Relaxed crystal structures

LaCo5 (P6/mmm), relaxed in r2SCAN:
{"group": "P6/mmm", "cell": {"a": 5.143, "c": 3.866}, "sites": [["La", "1a", 0, 0, 0], ["Co", "2c", "1/3", "2/3", 0], ["Co", "3g", 0.5, 0, 0.5]]}

LaCo3Ni2 (P6/mmm), relaxed in r2SCAN:
{"group": "P6/mmm", "cell": {"a": 4.908, "c": 4.111}, "sites": [["La", "1a", 0, 0, 0], ["Ni", "2c", "1/3", "2/3", 0], ["Co", "3g", 0.5, 0, 0.5]]}

ScCo5 (P6/mmm), relaxed in r2SCAN:
{"group": "P6/mmm", "cell": {"a": 4.761, "c": 3.957}, "sites": [["Sc", "1a", 0, 0, 0], ["Co", "2c", "1/3", "2/3", 0], ["Co", "3g", 0.5, 0, 0.5]]}

CaCo2Zn3 (P6/mmm), relaxed in r2SCAN:
{"group": "P6/mmm", "cell": {"a": 5.337, "c": 3.903}, "sites": [["Ca", "1a", 0, 0, 0], ["Co", "2c", "1/3", "2/3", 0], ["Zn", "3g", 0.5, 0, 0.5]]}

LuCo5 (P6/mmm), relaxed in r2SCAN:
{"group": "P6/mmm", "cell": {"a": 4.86, "c": 3.923}, "sites": [["Lu", "1a", 0, 0, 0], ["Co", "2c", "1/3", "2/3", 0], ["Co", "3g", 0.5, 0, 0.5]]}

ThFe2Co3 (P6/mmm), relaxed in r2SCAN:
{"group": "P6/mmm", "cell": {"a": 5.125, "c": 3.87}, "sites": [["Th", "1a", 0, 0, 0], ["Fe", "2c", "1/3", "2/3", 0], ["Co", "3g", 0.5, 0, 0.5]]}

CaCo3Ni2 (P6/mmm), relaxed in r2SCAN:
{"group": "P6/mmm", "cell": {"a": 4.895, "c": 3.985}, "sites": [["Ca", "1a", 0, 0, 0], ["Ni", "2c", "1/3", "2/3", 0], ["Co", "3g", 0.5, 0, 0.5]]}
